Relaxed structures from a DFT study of an adlayer of CN on Rh(111)

They can include metastable forms and reference structures, such as a clean host or a free molecule. Learned potentials proposed many of the starting structures, and made any amorphous part.

A slab (CNRh64), relaxed in rev-vdW-DF2 with the first 32 atoms held:
66
Lattice="10.7803 0 0 -5.3901 9.336 0 0 0 22.5" pbc="T T F"
Rh 0 1.556 6
Rh 2.695 1.556 6
Rh 5.39 1.556 6
Rh 8.085 1.556 6
Rh -1.347 3.89 6
Rh 1.347 3.89 6
Rh 4.043 3.89 6
Rh 6.738 3.89 6
Rh -2.695 6.224 6
Rh 0 6.224 6
Rh 2.695 6.224 6
Rh 5.39 6.224 6
Rh -4.043 8.558 6
Rh -1.348 8.558 6
Rh 1.348 8.558 6
Rh 4.043 8.558 6
Rh 1.347 0.778 8.2
Rh 4.043 0.778 8.2
Rh 6.738 0.778 8.2
Rh 9.433 0.778 8.2
Rh 0 3.112 8.2
Rh 2.695 3.112 8.2
Rh 5.39 3.112 8.2
Rh 8.085 3.112 8.2
Rh -1.347 5.446 8.2
Rh 1.347 5.446 8.2
Rh 4.043 5.446 8.2
Rh 6.738 5.446 8.2
Rh -2.695 7.78 8.2
Rh 0 7.78 8.2
Rh 2.695 7.78 8.2
Rh 5.39 7.78 8.2
Rh -0.007 0.014 10.361
Rh 2.689 0.007 10.367
Rh 5.384 0.003 10.363
Rh 8.076 0.005 10.363
Rh 1.344 2.344 10.372
Rh 4.036 2.338 10.362
Rh 6.732 2.338 10.363
Rh -1.355 2.355 10.388
Rh -2.697 4.671 10.369
Rh -0.004 4.67 10.357
Rh 2.685 4.666 10.372
Rh 5.381 4.67 10.367
Rh -4.039 7 10.363
Rh -1.351 7.002 10.368
Rh 1.326 6.998 10.389
Rh 4.027 7.001 10.361
Rh -0.007 1.529 12.526
Rh 2.695 1.55 12.536
Rh 5.385 1.559 12.527
Rh 8.069 1.554 12.529
Rh 4.048 3.893 12.536
Rh 6.71 3.889 12.529
Rh 2.716 6.246 12.526
Rh 5.38 6.231 12.525
Rh -2.742 6.251 12.531
Rh -4.054 8.565 12.525
Rh -1.359 8.582 12.529
Rh 1.341 8.574 12.53
Rh 4.039 8.561 12.523
Rh -1.396 3.876 12.582
Rh 1.397 3.862 12.612
Rh -0.011 6.273 12.582
C 0.203 4.559 13.966
N -0.766 5.104 14.491

A slab (CNRh64), relaxed in rev-vdW-DF2 with the first 32 atoms held:
66
Lattice="10.7803 0 0 -5.3901 9.336 0 0 0 22.5" pbc="T T F"
Rh 0 1.556 6
Rh 2.695 1.556 6
Rh 5.39 1.556 6
Rh 8.085 1.556 6
Rh -1.347 3.89 6
Rh 1.347 3.89 6
Rh 4.043 3.89 6
Rh 6.738 3.89 6
Rh -2.695 6.224 6
Rh 0 6.224 6
Rh 2.695 6.224 6
Rh 5.39 6.224 6
Rh -4.043 8.558 6
Rh -1.348 8.558 6
Rh 1.348 8.558 6
Rh 4.043 8.558 6
Rh 1.347 0.778 8.2
Rh 4.043 0.778 8.2
Rh 6.738 0.778 8.2
Rh 9.433 0.778 8.2
Rh 0 3.112 8.2
Rh 2.695 3.112 8.2
Rh 5.39 3.112 8.2
Rh 8.085 3.112 8.2
Rh -1.347 5.446 8.2
Rh 1.347 5.446 8.2
Rh 4.043 5.446 8.2
Rh 6.738 5.446 8.2
Rh -2.695 7.78 8.2
Rh 0 7.78 8.2
Rh 2.695 7.78 8.2
Rh 5.39 7.78 8.2
Rh 2.688 0.002 10.362
Rh 10.771 0 10.359
Rh 4.033 2.341 10.367
Rh 6.73 2.335 10.363
Rh 9.425 2.338 10.365
Rh 1.342 2.353 10.392
Rh -0.002 4.672 10.36
Rh 2.685 4.675 10.37
Rh 5.377 4.669 10.365
Rh 8.079 4.667 10.362
Rh -1.338 6.996 10.389
Rh 1.344 6.999 10.372
Rh 4.029 6.998 10.377
Rh 6.731 7.003 10.36
Rh -0.003 9.335 10.365
Rh 2.684 9.333 10.366
Rh -0.016 1.538 12.527
Rh 2.685 1.552 12.531
Rh 5.375 1.555 12.528
Rh 8.07 1.553 12.527
Rh -1.401 3.869 12.531
Rh 4.058 3.868 12.537
Rh 6.721 3.891 12.527
Rh -2.731 6.229 12.529
Rh 5.394 6.229 12.529
Rh -4.054 8.562 12.526
Rh -1.366 8.567 12.531
Rh 1.328 8.592 12.536
Rh 4.041 8.57 12.527
Rh 1.3 3.836 12.584
Rh -0.088 6.226 12.589
Rh 2.763 6.267 12.599
C 1.568 5.601 13.957
N 0.612 5.034 14.475

A slab (CNRh64), relaxed in rev-vdW-DF2 with the first 32 atoms held:
66
Lattice="10.7803 0 0 -5.3901 9.336 0 0 0 22.5" pbc="T T F"
Rh 0 1.556 6
Rh 2.695 1.556 6
Rh 5.39 1.556 6
Rh 8.085 1.556 6
Rh -1.347 3.89 6
Rh 1.347 3.89 6
Rh 4.043 3.89 6
Rh 6.738 3.89 6
Rh -2.695 6.224 6
Rh 0 6.224 6
Rh 2.695 6.224 6
Rh 5.39 6.224 6
Rh -4.043 8.558 6
Rh -1.348 8.558 6
Rh 1.348 8.558 6
Rh 4.043 8.558 6
Rh 1.347 0.778 8.2
Rh 4.043 0.778 8.2
Rh 6.738 0.778 8.2
Rh 9.433 0.778 8.2
Rh 0 3.112 8.2
Rh 2.695 3.112 8.2
Rh 5.39 3.112 8.2
Rh 8.085 3.112 8.2
Rh -1.347 5.446 8.2
Rh 1.347 5.446 8.2
Rh 4.043 5.446 8.2
Rh 6.738 5.446 8.2
Rh -2.695 7.78 8.2
Rh 0 7.78 8.2
Rh 2.695 7.78 8.2
Rh 5.39 7.78 8.2
Rh -0.003 0.004 10.36
Rh 2.685 0.007 10.37
Rh 5.377 0.001 10.366
Rh -1.338 2.328 10.389
Rh 1.344 2.331 10.372
Rh 4.03 2.331 10.377
Rh 6.731 2.335 10.36
Rh -0.003 4.667 10.365
Rh 2.684 4.665 10.366
Rh 5.381 4.668 10.359
Rh 8.078 4.669 10.362
Rh -4.048 7.021 10.392
Rh -1.357 7.009 10.367
Rh 1.34 7.003 10.363
Rh 4.035 7.006 10.365
Rh 2.689 9.334 10.363
Rh 5.394 1.561 12.529
Rh 8.05 1.561 12.529
Rh -1.365 3.899 12.531
Rh 1.329 3.924 12.536
Rh 4.041 3.901 12.527
Rh 6.727 3.893 12.526
Rh -2.705 6.219 12.531
Rh -0.015 6.223 12.528
Rh 2.68 6.22 12.527
Rh 5.374 6.206 12.527
Rh -1.332 8.536 12.537
Rh 3.988 8.537 12.532
Rh 1.33 8.559 12.527
Rh -0.088 1.558 12.588
Rh 2.763 1.598 12.599
Rh -4.091 8.503 12.584
C 1.567 0.929 13.955
N 0.609 0.368 14.476

A slab (C2N2Rh64), relaxed in rev-vdW-DF2 with the first 32 atoms held:
68
Lattice="10.7803 0 0 -5.3901 9.336 0 0 0 22.5" pbc="T T F"
Rh 0 1.556 6
Rh 2.695 1.556 6
Rh 5.39 1.556 6
Rh 8.085 1.556 6
Rh -1.347 3.89 6
Rh 1.347 3.89 6
Rh 4.043 3.89 6
Rh 6.738 3.89 6
Rh -2.695 6.224 6
Rh 0 6.224 6
Rh 2.695 6.224 6
Rh 5.39 6.224 6
Rh -4.043 8.558 6
Rh -1.348 8.558 6
Rh 1.348 8.558 6
Rh 4.043 8.558 6
Rh 1.347 0.778 8.2
Rh 4.043 0.778 8.2
Rh 6.738 0.778 8.2
Rh 9.433 0.778 8.2
Rh 0 3.112 8.2
Rh 2.695 3.112 8.2
Rh 5.39 3.112 8.2
Rh 8.085 3.112 8.2
Rh -1.347 5.446 8.2
Rh 1.347 5.446 8.2
Rh 4.043 5.446 8.2
Rh 6.738 5.446 8.2
Rh -2.695 7.78 8.2
Rh 0 7.78 8.2
Rh 2.695 7.78 8.2
Rh 5.39 7.78 8.2
Rh 2.691 0.013 10.364
Rh 5.385 0.004 10.356
Rh 10.766 0.005 10.362
Rh 1.348 2.35 10.383
Rh 4.042 2.339 10.376
Rh 6.713 2.331 10.385
Rh 9.416 2.334 10.357
Rh -0.005 4.681 10.365
Rh 2.691 4.672 10.356
Rh 5.379 4.666 10.367
Rh 8.071 4.673 10.363
Rh -1.347 7.018 10.384
Rh 1.347 7.007 10.376
Rh 4.017 6.999 10.385
Rh 6.722 7.003 10.357
Rh 2.684 9.334 10.368
Rh -0.02 1.559 12.523
Rh 2.646 1.55 12.522
Rh 8.106 1.572 12.521
Rh -1.377 3.889 12.521
Rh 6.741 3.901 12.534
Rh -2.715 6.228 12.523
Rh -0.049 6.217 12.522
Rh 5.412 6.24 12.521
Rh -4.071 8.557 12.521
Rh 4.047 8.569 12.534
Rh 5.39 1.583 12.581
Rh 1.291 3.879 12.579
Rh 4.087 3.88 12.604
Rh 2.696 6.25 12.582
Rh -1.403 8.547 12.579
Rh 1.393 8.548 12.604
C 2.897 4.521 13.981
C 0.202 9.19 13.98
N 4.621 0.406 14.491
N 1.92 5.06 14.497

A slab (C2N2Rh64), relaxed in rev-vdW-DF2 with the first 32 atoms held:
68
Lattice="10.7803 0 0 -5.3901 9.336 0 0 0 22.5" pbc="T T F"
Rh 0 1.556 6
Rh 2.695 1.556 6
Rh 5.39 1.556 6
Rh 8.085 1.556 6
Rh -1.347 3.89 6
Rh 1.347 3.89 6
Rh 4.043 3.89 6
Rh 6.738 3.89 6
Rh -2.695 6.224 6
Rh 0 6.224 6
Rh 2.695 6.224 6
Rh 5.39 6.224 6
Rh -4.043 8.558 6
Rh -1.348 8.558 6
Rh 1.348 8.558 6
Rh 4.043 8.558 6
Rh 1.347 0.778 8.2
Rh 4.043 0.778 8.2
Rh 6.738 0.778 8.2
Rh 9.433 0.778 8.2
Rh 0 3.112 8.2
Rh 2.695 3.112 8.2
Rh 5.39 3.112 8.2
Rh 8.085 3.112 8.2
Rh -1.347 5.446 8.2
Rh 1.347 5.446 8.2
Rh 4.043 5.446 8.2
Rh 6.738 5.446 8.2
Rh -2.695 7.78 8.2
Rh 0 7.78 8.2
Rh 2.695 7.78 8.2
Rh 5.39 7.78 8.2
Rh 2.692 0.001 10.364
Rh 8.077 0.003 10.358
Rh -1.352 2.343 10.362
Rh 1.346 2.344 10.376
Rh 4.03 2.337 10.364
Rh 6.73 2.337 10.355
Rh -2.695 4.687 10.39
Rh -0.003 4.675 10.372
Rh 2.682 4.671 10.367
Rh 5.379 4.674 10.365
Rh -4.045 7.008 10.355
Rh -1.341 7.001 10.391
Rh 1.337 7.001 10.358
Rh 4.023 6.993 10.389
Rh -5.378 9.334 10.383
Rh -0.008 9.335 10.372
Rh -0.021 1.557 12.526
Rh 2.682 1.58 12.531
Rh 5.388 1.577 12.523
Rh 8.078 1.57 12.521
Rh -1.387 3.88 12.534
Rh 4.064 3.879 12.531
Rh 6.725 3.881 12.524
Rh 5.345 6.209 12.529
Rh 1.345 8.614 12.528
Rh 4.019 8.584 12.524
Rh 1.337 3.811 12.595
Rh -2.748 6.178 12.579
Rh -0.02 6.272 12.582
Rh 2.707 6.287 12.579
Rh -4.127 8.565 12.581
Rh -1.296 8.624 12.59
C 1.337 5.163 13.971
C -2.488 7.952 13.955
N 1.345 6.274 14.488
N -3.423 7.361 14.482

A slab (C2N2Rh64), relaxed in rev-vdW-DF2 with the first 32 atoms held:
68
Lattice="10.7803 0 0 -5.3901 9.336 0 0 0 22.5" pbc="T T F"
Rh 0 1.556 6
Rh 2.695 1.556 6
Rh 5.39 1.556 6
Rh 8.085 1.556 6
Rh -1.347 3.89 6
Rh 1.347 3.89 6
Rh 4.043 3.89 6
Rh 6.738 3.89 6
Rh -2.695 6.224 6
Rh 0 6.224 6
Rh 2.695 6.224 6
Rh 5.39 6.224 6
Rh -4.043 8.558 6
Rh -1.348 8.558 6
Rh 1.348 8.558 6
Rh 4.043 8.558 6
Rh 1.347 0.778 8.2
Rh 4.043 0.778 8.2
Rh 6.738 0.778 8.2
Rh 9.433 0.778 8.2
Rh 0 3.112 8.2
Rh 2.695 3.112 8.2
Rh 5.39 3.112 8.2
Rh 8.085 3.112 8.2
Rh -1.347 5.446 8.2
Rh 1.347 5.446 8.2
Rh 4.043 5.446 8.2
Rh 6.738 5.446 8.2
Rh -2.695 7.78 8.2
Rh 0 7.78 8.2
Rh 2.695 7.78 8.2
Rh 5.39 7.78 8.2
Rh 5.388 0.001 10.365
Rh 8.067 0.007 10.394
Rh 10.767 0.011 10.376
Rh 1.331 2.34 10.376
Rh 4.035 2.341 10.366
Rh 6.735 2.338 10.36
Rh 9.417 2.343 10.36
Rh -0.015 4.68 10.394
Rh 2.684 4.674 10.367
Rh 5.389 4.669 10.355
Rh 8.081 4.668 10.36
Rh -1.349 7.004 10.365
Rh 1.342 7.006 10.355
Rh 4.032 7.008 10.367
Rh 6.728 7.005 10.366
Rh -2.691 9.334 10.359
Rh 2.715 1.56 12.526
Rh 5.375 1.579 12.532
Rh 1.365 3.873 12.517
Rh 4.04 3.887 12.528
Rh 6.695 3.914 12.522
Rh -2.723 6.226 12.532
Rh 5.392 6.228 12.528
Rh -4.036 8.539 12.526
Rh -1.391 8.583 12.527
Rh 4.066 8.551 12.517
Rh 0.059 1.522 12.584
Rh 8.03 1.557 12.599
Rh -1.376 3.938 12.599
Rh -0.049 6.22 12.581
Rh 2.747 6.194 12.607
Rh 1.327 8.602 12.581
C 9.363 2.375 13.921
C 1.556 6.883 13.959
N 0.58 7.443 14.463
N -0.59 1.896 14.688

A slab (C2N2Rh64), relaxed in rev-vdW-DF2 with the first 32 atoms held:
68
Lattice="10.7803 0 0 -5.3901 9.336 0 0 0 22.5" pbc="T T F"
Rh 0 1.556 6
Rh 2.695 1.556 6
Rh 5.39 1.556 6
Rh 8.085 1.556 6
Rh -1.347 3.89 6
Rh 1.347 3.89 6
Rh 4.043 3.89 6
Rh 6.738 3.89 6
Rh -2.695 6.224 6
Rh 0 6.224 6
Rh 2.695 6.224 6
Rh 5.39 6.224 6
Rh -4.043 8.558 6
Rh -1.348 8.558 6
Rh 1.348 8.558 6
Rh 4.043 8.558 6
Rh 1.347 0.778 8.2
Rh 4.043 0.778 8.2
Rh 6.738 0.778 8.2
Rh 9.433 0.778 8.2
Rh 0 3.112 8.2
Rh 2.695 3.112 8.2
Rh 5.39 3.112 8.2
Rh 8.085 3.112 8.2
Rh -1.347 5.446 8.2
Rh 1.347 5.446 8.2
Rh 4.043 5.446 8.2
Rh 6.738 5.446 8.2
Rh -2.695 7.78 8.2
Rh 0 7.78 8.2
Rh 2.695 7.78 8.2
Rh 5.39 7.78 8.2
Rh -1.352 2.346 10.367
Rh 4.039 2.339 10.362
Rh 1.341 2.351 10.387
Rh 6.738 2.351 10.386
Rh -2.697 4.673 10.37
Rh -0.009 4.675 10.373
Rh 2.687 4.668 10.355
Rh 5.388 4.669 10.359
Rh -1.351 6.995 10.381
Rh 1.338 6.996 10.366
Rh 4.04 6.986 10.415
Rh 6.738 6.998 10.366
Rh -2.702 9.33 10.359
Rh -0.003 9.332 10.358
Rh 2.688 9.331 10.364
Rh 5.387 9.334 10.36
Rh -0.009 1.549 12.525
Rh 2.694 1.532 12.522
Rh 5.385 1.533 12.521
Rh 8.085 1.547 12.527
Rh -1.351 3.847 12.541
Rh 4.039 3.838 12.534
Rh -4.06 8.589 12.53
Rh -1.357 8.573 12.523
Rh 1.347 8.589 12.53
Rh 4.034 8.567 12.53
Rh 1.375 3.826 12.581
Rh 6.707 3.83 12.579
Rh 2.732 6.221 12.575
Rh 5.336 6.228 12.58
Rh -2.65 6.268 12.593
Rh -0.065 6.276 12.598
C 1.098 5.576 13.969
C 6.959 5.587 13.971
N 2.06 5.021 14.485
N 6.005 5.02 14.486

A slab (C4N4Rh64), relaxed in rev-vdW-DF2 with the first 32 atoms held:
72
Lattice="10.7803 0 0 -5.3901 9.336 0 0 0 22.5" pbc="T T F"
Rh 0 1.556 6
Rh 2.695 1.556 6
Rh 5.39 1.556 6
Rh 8.085 1.556 6
Rh -1.347 3.89 6
Rh 1.347 3.89 6
Rh 4.043 3.89 6
Rh 6.738 3.89 6
Rh -2.695 6.224 6
Rh 0 6.224 6
Rh 2.695 6.224 6
Rh 5.39 6.224 6
Rh -4.043 8.558 6
Rh -1.348 8.558 6
Rh 1.348 8.558 6
Rh 4.043 8.558 6
Rh 1.347 0.778 8.2
Rh 4.043 0.778 8.2
Rh 6.738 0.778 8.2
Rh 9.433 0.778 8.2
Rh 0 3.112 8.2
Rh 2.695 3.112 8.2
Rh 5.39 3.112 8.2
Rh 8.085 3.112 8.2
Rh -1.347 5.446 8.2
Rh 1.347 5.446 8.2
Rh 4.043 5.446 8.2
Rh 6.738 5.446 8.2
Rh -2.695 7.78 8.2
Rh 0 7.78 8.2
Rh 2.695 7.78 8.2
Rh 5.39 7.78 8.2
Rh 2.685 0.011 10.369
Rh 5.378 0.008 10.351
Rh 8.075 0.011 10.369
Rh 10.768 0.008 10.351
Rh 1.324 2.348 10.403
Rh 4.028 2.339 10.369
Rh 6.714 2.348 10.403
Rh 9.418 2.339 10.37
Rh -0.01 4.679 10.369
Rh 2.683 4.676 10.351
Rh 5.38 4.678 10.369
Rh 8.072 4.676 10.351
Rh -1.371 7.016 10.403
Rh 1.333 7.007 10.37
Rh 4.019 7.016 10.403
Rh 6.723 7.007 10.37
Rh 2.678 1.566 12.51
Rh 8.068 1.566 12.511
Rh -0.017 6.234 12.511
Rh 5.373 6.234 12.511
Rh -0.013 1.584 12.578
Rh 5.376 1.584 12.579
Rh -1.322 3.875 12.596
Rh 1.316 3.889 12.579
Rh 4.069 3.875 12.596
Rh 6.706 3.888 12.579
Rh -2.709 6.252 12.578
Rh 2.682 6.252 12.579
Rh -4.017 8.543 12.596
Rh 1.373 8.543 12.597
Rh -1.379 8.556 12.578
Rh 4.011 8.556 12.578
C -2.464 4.536 13.999
C 2.927 4.537 13.998
C -5.159 9.205 13.998
C 0.23 9.202 13.999
N 4.645 0.425 14.493
N 10.035 0.426 14.491
N 1.951 5.097 14.489
N 7.341 5.093 14.494

A slab (C4N4Rh64), relaxed in rev-vdW-DF2 with the first 32 atoms held:
72
Lattice="10.7803 0 0 -5.3901 9.336 0 0 0 22.5" pbc="T T F"
Rh 0 1.556 6
Rh 2.695 1.556 6
Rh 5.39 1.556 6
Rh 8.085 1.556 6
Rh -1.347 3.89 6
Rh 1.347 3.89 6
Rh 4.043 3.89 6
Rh 6.738 3.89 6
Rh -2.695 6.224 6
Rh 0 6.224 6
Rh 2.695 6.224 6
Rh 5.39 6.224 6
Rh -4.043 8.558 6
Rh -1.348 8.558 6
Rh 1.348 8.558 6
Rh 4.043 8.558 6
Rh 1.347 0.778 8.2
Rh 4.043 0.778 8.2
Rh 6.738 0.778 8.2
Rh 9.433 0.778 8.2
Rh 0 3.112 8.2
Rh 2.695 3.112 8.2
Rh 5.39 3.112 8.2
Rh 8.085 3.112 8.2
Rh -1.347 5.446 8.2
Rh 1.347 5.446 8.2
Rh 4.043 5.446 8.2
Rh 6.738 5.446 8.2
Rh -2.695 7.78 8.2
Rh 0 7.78 8.2
Rh 2.695 7.78 8.2
Rh 5.39 7.78 8.2
Rh -0.013 4.66 10.35
Rh 1.351 2.324 10.395
Rh 4.042 2.341 10.387
Rh 6.742 2.328 10.4
Rh 9.425 2.34 10.387
Rh 2.69 4.661 10.35
Rh 5.385 4.662 10.362
Rh 8.074 4.665 10.363
Rh -1.359 7.009 10.389
Rh 1.339 6.989 10.412
Rh 4.043 7.01 10.387
Rh 6.728 7 10.382
Rh -2.703 9.33 10.35
Rh -0.009 9.33 10.362
Rh 2.686 9.331 10.351
Rh 5.381 9.33 10.356
Rh 1.337 3.849 12.529
Rh 6.728 3.856 12.535
Rh -4.072 8.523 12.526
Rh 1.318 8.518 12.536
Rh 2.629 1.53 12.568
Rh 8.018 1.543 12.572
Rh 0.039 1.563 12.582
Rh 5.428 1.579 12.588
Rh -1.335 3.856 12.569
Rh 3.994 3.86 12.563
Rh -2.773 6.242 12.588
Rh 0.029 6.205 12.57
Rh 2.629 6.205 12.57
Rh 5.428 6.241 12.588
Rh -1.393 8.529 12.566
Rh 3.983 8.528 12.565
C 4.266 0.921 13.985
C 9.651 0.914 13.98
C -1.608 5.578 13.979
C 4.252 5.583 13.979
N 3.303 0.379 14.506
N 8.68 0.392 14.508
N -0.632 5.055 14.497
N 3.281 5.053 14.5

A slab (C4N4Rh64), relaxed in rev-vdW-DF2 with the first 32 atoms held:
72
Lattice="10.7803 0 0 -5.3901 9.336 0 0 0 22.5" pbc="T T F"
Rh 0 1.556 6
Rh 2.695 1.556 6
Rh 5.39 1.556 6
Rh 8.085 1.556 6
Rh -1.347 3.89 6
Rh 1.347 3.89 6
Rh 4.043 3.89 6
Rh 6.738 3.89 6
Rh -2.695 6.224 6
Rh 0 6.224 6
Rh 2.695 6.224 6
Rh 5.39 6.224 6
Rh -4.043 8.558 6
Rh -1.348 8.558 6
Rh 1.348 8.558 6
Rh 4.043 8.558 6
Rh 1.347 0.778 8.2
Rh 4.043 0.778 8.2
Rh 6.738 0.778 8.2
Rh 9.433 0.778 8.2
Rh 0 3.112 8.2
Rh 2.695 3.112 8.2
Rh 5.39 3.112 8.2
Rh 8.085 3.112 8.2
Rh -1.347 5.446 8.2
Rh 1.347 5.446 8.2
Rh 4.043 5.446 8.2
Rh 6.738 5.446 8.2
Rh -2.695 7.78 8.2
Rh 0 7.78 8.2
Rh 2.695 7.78 8.2
Rh 5.39 7.78 8.2
Rh 2.679 4.68 10.35
Rh 2.685 0.004 10.371
Rh 5.381 0.002 10.351
Rh 8.077 0.005 10.371
Rh 10.766 0.002 10.353
Rh 1.328 2.329 10.385
Rh 4.024 2.333 10.363
Rh 6.715 2.344 10.402
Rh 9.419 2.334 10.368
Rh 0.001 4.664 10.384
Rh 5.369 4.668 10.382
Rh 8.077 4.674 10.35
Rh -1.367 7.012 10.4
Rh 1.337 7.006 10.377
Rh 4.032 7.016 10.39
Rh 6.725 7.004 10.368
Rh 2.68 1.556 12.51
Rh 8.067 1.567 12.51
Rh -0.013 6.23 12.51
Rh 5.376 6.232 12.508
Rh -0.016 1.576 12.573
Rh 5.38 1.586 12.571
Rh -1.308 3.876 12.605
Rh 1.325 3.879 12.574
Rh 4.044 3.883 12.57
Rh 6.7 3.885 12.577
Rh -2.707 6.248 12.579
Rh 2.688 6.276 12.605
Rh -4.018 8.539 12.595
Rh 1.37 8.543 12.606
Rh -1.379 8.552 12.578
Rh 4.013 8.559 12.581
C -2.483 4.521 13.987
C 2.698 4.931 13.992
C -5.146 9.209 14.006
C 0.219 9.228 13.995
N 4.623 0.434 14.486
N 10.042 0.413 14.503
N 2.693 3.81 14.492
N 7.332 5.104 14.478

A slab (C4N4Rh64), relaxed in rev-vdW-DF2 with the first 32 atoms held:
72
Lattice="10.7803 0 0 -5.3901 9.336 0 0 0 22.5" pbc="T T F"
Rh 0 1.556 6
Rh 2.695 1.556 6
Rh 5.39 1.556 6
Rh 8.085 1.556 6
Rh -1.347 3.89 6
Rh 1.347 3.89 6
Rh 4.043 3.89 6
Rh 6.738 3.89 6
Rh -2.695 6.224 6
Rh 0 6.224 6
Rh 2.695 6.224 6
Rh 5.39 6.224 6
Rh -4.043 8.558 6
Rh -1.348 8.558 6
Rh 1.348 8.558 6
Rh 4.043 8.558 6
Rh 1.347 0.778 8.2
Rh 4.043 0.778 8.2
Rh 6.738 0.778 8.2
Rh 9.433 0.778 8.2
Rh 0 3.112 8.2
Rh 2.695 3.112 8.2
Rh 5.39 3.112 8.2
Rh 8.085 3.112 8.2
Rh -1.347 5.446 8.2
Rh 1.347 5.446 8.2
Rh 4.043 5.446 8.2
Rh 6.738 5.446 8.2
Rh -2.695 7.78 8.2
Rh 0 7.78 8.2
Rh 2.695 7.78 8.2
Rh 5.39 7.78 8.2
Rh 8.084 0.004 10.347
Rh 0.003 0.003 10.358
Rh 2.692 0.003 10.361
Rh -1.343 2.347 10.388
Rh 1.35 2.338 10.38
Rh 4.037 2.334 10.375
Rh 6.736 2.328 10.413
Rh -0.001 4.664 10.352
Rh 2.698 4.661 10.359
Rh 5.387 4.66 10.364
Rh 8.081 4.669 10.365
Rh -1.356 7.01 10.391
Rh 1.348 6.989 10.409
Rh 4.048 7.014 10.374
Rh 6.729 6.996 10.398
Rh -0.007 9.332 10.351
Rh 1.361 3.87 12.528
Rh 6.747 3.869 12.539
Rh -4.038 8.539 12.531
Rh 1.347 8.531 12.53
Rh 5.44 1.54 12.569
Rh 0.065 1.573 12.587
Rh 2.643 1.581 12.587
Rh 8.037 1.565 12.568
Rh 4.063 3.836 12.581
Rh -1.313 3.868 12.571
Rh 0.068 6.201 12.575
Rh -2.77 6.258 12.598
Rh 2.686 6.269 12.57
Rh 5.403 6.275 12.573
Rh -1.307 8.525 12.565
Rh 4.017 8.56 12.551
C 3.803 0.901 13.98
C 9.661 0.941 13.986
C 4.037 5.158 13.985
C -1.589 5.593 13.971
N 4.771 0.379 14.511
N 8.657 0.488 14.512
N -0.618 5.058 14.489
N 4.023 6.254 14.522

A slab (C6N6Rh64), relaxed in rev-vdW-DF2 with the first 32 atoms held:
76
Lattice="10.7803 0 0 -5.3901 9.336 0 0 0 22.5" pbc="T T F"
Rh 0 1.556 6
Rh 2.695 1.556 6
Rh 5.39 1.556 6
Rh 8.085 1.556 6
Rh -1.347 3.89 6
Rh 1.347 3.89 6
Rh 4.043 3.89 6
Rh 6.738 3.89 6
Rh -2.695 6.224 6
Rh 0 6.224 6
Rh 2.695 6.224 6
Rh 5.39 6.224 6
Rh -4.043 8.558 6
Rh -1.348 8.558 6
Rh 1.348 8.558 6
Rh 4.043 8.558 6
Rh 1.347 0.778 8.2
Rh 4.043 0.778 8.2
Rh 6.738 0.778 8.2
Rh 9.433 0.778 8.2
Rh 0 3.112 8.2
Rh 2.695 3.112 8.2
Rh 5.39 3.112 8.2
Rh 8.085 3.112 8.2
Rh -1.347 5.446 8.2
Rh 1.347 5.446 8.2
Rh 4.043 5.446 8.2
Rh 6.738 5.446 8.2
Rh -2.695 7.78 8.2
Rh 0 7.78 8.2
Rh 2.695 7.78 8.2
Rh 5.39 7.78 8.2
Rh 1.341 2.329 10.347
Rh 4.04 7 10.346
Rh 2.7 0.001 10.399
Rh 10.769 0.001 10.359
Rh 4.04 2.33 10.356
Rh 6.734 2.328 10.404
Rh 9.422 2.336 10.352
Rh -2.694 4.672 10.367
Rh 0.009 4.667 10.384
Rh 2.689 4.67 10.355
Rh 5.403 4.675 10.388
Rh -4.042 7.004 10.363
Rh -1.35 7.001 10.414
Rh 1.341 7.012 10.365
Rh -0.002 9.332 10.366
Rh 2.692 9.326 10.402
Rh 1.294 3.869 12.542
Rh -0.029 1.541 12.569
Rh 2.622 1.527 12.557
Rh 8.031 1.521 12.564
Rh 5.37 1.576 12.569
Rh -1.362 3.882 12.585
Rh 4.071 3.909 12.558
Rh 6.684 3.858 12.571
Rh -2.702 6.21 12.606
Rh -0.07 6.166 12.562
Rh 2.684 6.205 12.56
Rh 5.321 6.205 12.553
Rh -1.44 8.532 12.567
Rh 3.979 8.538 12.551
Rh -4.038 8.584 12.574
Rh 1.334 8.548 12.742
C 5.359 0.046 13.978
C -1.358 2.399 13.963
C 2.938 3.265 13.981
C 1.353 6.918 13.984
C 5.594 8.005 14.014
C 7.327 5.273 14.137
N 2.004 2.703 14.523
N 4.642 7.519 14.587
N 8.752 1.754 14.746
N 0.679 6.242 14.739
N -0.999 9.211 14.699
N 6.754 4.479 14.831
